Relaxed crystal structures

Sr4Ta2O9 (P321), relaxed in r2SCAN:
{"group": "P321", "cell": {"a": 5.793, "c": 7.738}, "sites": [["Sr", "1a", 0, 0, 0], ["Sr", "1b", 0, 0, 0.5], ["Sr", "2d", "1/3", "2/3", 0.7375], ["Ta", "2d", "1/3", "2/3", 0.169], ["O", "3e", 0.5567, 0, 0], ["O", "6g", 0.1004, 0.3497, 0.2894]]}

SrYbO2 (R-3m), relaxed in r2SCAN:
{"group": "R-3m", "cell": {"a": 3.49, "c": 17.325}, "sites": [["Sr", "3a", 0, 0, 0], ["Yb", "3b", 0, 0, 0.5], ["O", "6c", 0, 0, 0.2425]]}

SrHgO2 (R-3), relaxed in r2SCAN:
{"group": "R-3", "cell": {"a": 6.612, "c": 17.746}, "sites": [["Hg", "9e", 0.5, 0, 0], ["Sr", "3b", 0, 0, 0.5], ["Sr", "6c", 0, 0, 0.1494], ["O", "18f", 0.3592, 0.0119, 0.0977]]}

SrHgO2 (P2/c), relaxed in r2SCAN:
{"group": "P2/c", "cell": {"a": 6.041, "b": 3.701, "c": 6.723, "beta": 93.57}, "sites": [["Sr", "2e", 0, 0.2772, 0.25], ["Hg", "2d", 0.5, 0, 0], ["O", "4g", 0.2086, 0.2316, 0.9326]]}

SrHgO2 (Pnnm), relaxed in r2SCAN:
{"group": "Pnnm", "cell": {"a": 5.873, "b": 6.498, "c": 3.728}, "sites": [["Sr", "2a", 0, 0, 0], ["Hg", "2c", 0, 0.5, 0], ["O", "4g", 0.2758, 0.3197, 0]]}

SrHgO2 (C2/c), relaxed in r2SCAN:
{"group": "C2/c", "cell": {"a": 14.259, "b": 3.721, "c": 13.376, "beta": 121.76}, "sites": [["Sr", "8f", 0.7527, 0.0376, 0.1266], ["Hg", "8f", -0.0007, 0.7554, 0.1216], ["O", "8f", 0.8543, 0.5371, 0.2705], ["O", "8f", 0.8529, 0.9758, 0.0156]]}
